Relaxed structures: I4/mcm TiSb2(101) on Fm-3m NaI(100)

4 cells of TiSb2(101) on 6 of NaI(100), with [10-1] along [011]; the film is strained by +2.1% and +1.4% in the plane and −1.4% along its normal. The learned potential PET-MAD placed the film on the substrate, for up to three pairs of terminations. DFT then relaxed up to 6 Å on each side of the interface, with the rest of the substrate held and the rest of the film rigid, and the same atoms of each slab alone.

The interface (36 I, 36 Na, 48 Sb and 24 Ti atoms), relaxed in r2SCAN+rVV10:
144
Lattice="9.0239 0 0 0 13.5359 0 0 0 43.2" pbc="T T F"
I 0.006 -0.001 6.542
I 4.518 -0.001 6.542
I 0.006 4.511 6.542
I 4.518 4.511 6.542
I 0.006 9.023 6.542
I 4.518 9.023 6.542
Na 2.263 2.256 6.715
Na 6.775 2.256 6.715
Na 2.263 6.768 6.715
Na 6.775 6.768 6.715
Na 2.263 11.28 6.715
Na 6.775 11.28 6.715
Na 0.012 0.005 9.752
Na 4.524 0.005 9.752
I 2.259 2.257 9.818
I 6.771 2.257 9.818
Na 0.012 4.517 9.752
Na 4.524 4.517 9.752
I 2.259 6.769 9.818
I 6.771 6.769 9.818
Na 0.012 9.028 9.752
Na 4.524 9.028 9.752
I 2.259 11.281 9.818
I 6.771 11.281 9.818
I 0 0 12.975
I 4.512 0 12.975
Na 2.256 2.256 12.975
Na 6.768 2.256 12.975
I 0 4.512 12.975
I 4.512 4.512 12.975
Na 2.256 6.768 12.975
Na 6.768 6.768 12.975
I 0 9.024 12.975
I 4.512 9.024 12.975
Na 2.256 11.28 12.975
Na 6.768 11.28 12.975
Na 0 0 16.165
Na 4.512 0 16.165
I 2.256 2.256 16.165
I 6.768 2.256 16.165
Na 0 4.512 16.165
Na 4.512 4.512 16.165
I 2.256 6.768 16.165
I 6.768 6.768 16.165
Na 0 9.024 16.165
Na 4.512 9.024 16.165
I 2.256 11.28 16.165
I 6.768 11.28 16.165
Na 6.758 11.299 19.244
Na 2.264 2.331 19.321
I 4.598 4.522 19.296
Na 2.256 6.743 19.314
Na 6.791 6.831 19.318
I 0.034 9.039 19.289
Na 2.288 11.272 19.338
I 0.064 0.016 19.38
I 4.479 0.029 19.417
Na 6.786 2.199 19.422
I 8.96 4.511 19.406
I 4.502 9.02 19.358
I 6.804 11.229 22.261
Na 4.573 4.623 22.358
I 2.264 6.769 22.403
Na 0.017 9.056 22.402
I 2.359 2.508 22.484
Na 0.028 13.463 22.538
Na 4.506 9.023 22.621
Na 4.468 0.014 22.674
Na 9.001 4.563 22.652
I 6.802 6.887 22.65
I 2.255 11.245 22.773
I 6.791 2.08 22.857
Sb 0.611 1.294 25.488
Sb 5.032 4.75 25.462
Sb 0.559 8.241 25.488
Sb 5.123 11.617 25.52
Ti 6.981 0.364 25.708
Ti 2.455 3.604 25.699
Ti 6.961 7.027 25.681
Ti 2.476 10.495 25.692
Sb 8.73 4.829 25.984
Sb 4.197 8.26 25.954
Sb 8.685 11.656 26.016
Sb 4.22 1.468 26.07
Sb 2.424 6.142 27.102
Sb 6.93 9.527 27.131
Sb 6.966 2.788 27.201
Sb 2.413 12.933 27.177
Ti 8.691 0.324 27.927
Ti 4.196 3.704 27.911
Ti 8.723 7.076 27.882
Ti 4.209 10.463 27.905
Sb 1.443 2.664 28.241
Sb 5.97 6.054 28.224
Sb 1.465 9.431 28.224
Sb 5.968 12.814 28.25
Sb 4.447 1.364 29.592
Sb 8.966 4.746 29.588
Sb 4.454 8.121 29.577
Sb 8.965 11.508 29.582
Ti 6.21 3.701 29.948
Ti 1.698 7.075 29.937
Ti 1.692 0.31 29.96
Ti 6.207 10.455 29.953
Sb 7.92 1.334 30.393
Sb 3.409 4.718 30.393
Sb 7.92 8.102 30.393
Sb 3.409 11.486 30.393
Sb 1.874 2.643 31.72
Sb 6.386 6.027 31.72
Sb 1.874 9.411 31.72
Sb 6.386 12.795 31.72
Ti 3.598 0.29 32.157
Ti 8.11 3.674 32.157
Ti 3.598 7.058 32.157
Ti 8.11 10.442 32.157
Sb 5.345 2.652 32.542
Sb 0.833 6.036 32.542
Sb 5.345 9.42 32.542
Sb 0.833 12.804 32.542
Sb 8.324 1.343 33.84
Sb 3.812 4.727 33.84
Sb 8.324 8.111 33.84
Sb 3.812 11.495 33.84
Ti 5.599 0.29 34.219
Ti 1.087 3.674 34.219
Ti 5.599 7.058 34.219
Ti 1.087 10.442 34.219
Sb 2.865 1.221 34.91
Sb 7.377 4.605 34.91
Sb 2.865 7.989 34.91
Sb 7.377 11.373 34.91
Sb 5.574 2.508 36.169
Sb 1.062 5.892 36.169
Sb 5.574 9.276 36.169
Sb 1.062 12.66 36.169
Ti 7.376 0.329 36.301
Ti 2.864 3.713 36.301
Ti 7.376 7.097 36.301
Ti 2.864 10.481 36.301
Sb 0.313 2.511 36.731
Sb 4.825 5.895 36.731
Sb 0.313 9.279 36.731
Sb 4.825 12.663 36.731

The strained slab of I4/mcm TiSb2(101) alone (48 Sb and 24 Ti atoms), relaxed in r2SCAN+rVV10:
72
Lattice="9.0239 0 0 0 13.5359 0 0 0 25.6" pbc="T T F"
Sb 0.488 1.367 7.107
Sb 5 4.752 7.107
Sb 0.488 8.135 7.107
Sb 5 11.52 7.107
Ti 6.977 0.23 7.55
Ti 2.465 3.614 7.55
Ti 6.977 6.998 7.55
Ti 2.465 10.382 7.55
Sb 4.244 1.453 7.721
Sb 8.756 4.837 7.721
Sb 4.244 8.221 7.721
Sb 8.756 11.605 7.721
Sb 6.976 2.742 8.909
Sb 2.464 6.126 8.909
Sb 6.976 9.51 8.909
Sb 2.464 12.894 8.909
Ti 8.749 0.298 9.647
Ti 4.237 3.682 9.647
Ti 8.749 7.066 9.647
Ti 4.237 10.45 9.647
Sb 1.494 2.618 10.008
Sb 6.006 6.002 10.008
Sb 1.494 9.386 10.008
Sb 6.006 12.769 10.008
Sb 4.474 1.329 11.323
Sb 8.986 4.713 11.323
Sb 4.474 8.097 11.323
Sb 8.986 11.48 11.323
Ti 1.719 0.284 11.71
Ti 6.231 3.668 11.71
Ti 1.719 7.052 11.71
Ti 6.231 10.436 11.71
Sb 7.946 1.312 12.146
Sb 3.434 4.696 12.146
Sb 7.946 8.08 12.146
Sb 3.434 11.464 12.146
Sb 1.9 2.621 13.472
Sb 6.412 6.005 13.472
Sb 1.9 9.389 13.472
Sb 6.412 12.773 13.472
Ti 3.624 0.268 13.909
Ti 8.136 3.652 13.909
Ti 3.624 7.036 13.909
Ti 8.136 10.42 13.909
Sb 5.371 2.63 14.294
Sb 0.859 6.014 14.294
Sb 5.371 9.398 14.294
Sb 0.859 12.782 14.294
Sb 8.35 1.321 15.592
Sb 3.838 4.705 15.592
Sb 8.35 8.089 15.592
Sb 3.838 11.473 15.592
Ti 5.625 0.268 15.972
Ti 1.113 3.652 15.972
Ti 5.625 7.036 15.972
Ti 1.113 10.42 15.972
Sb 2.891 1.199 16.662
Sb 7.403 4.583 16.662
Sb 2.891 7.967 16.662
Sb 7.403 11.351 16.662
Sb 5.6 2.486 17.922
Sb 1.088 5.87 17.922
Sb 5.6 9.254 17.922
Sb 1.088 12.638 17.922
Ti 7.402 0.307 18.053
Ti 2.889 3.691 18.053
Ti 7.402 7.075 18.053
Ti 2.889 10.459 18.053
Sb 0.339 2.489 18.483
Sb 4.851 5.873 18.483
Sb 0.339 9.257 18.483
Sb 4.851 12.641 18.483
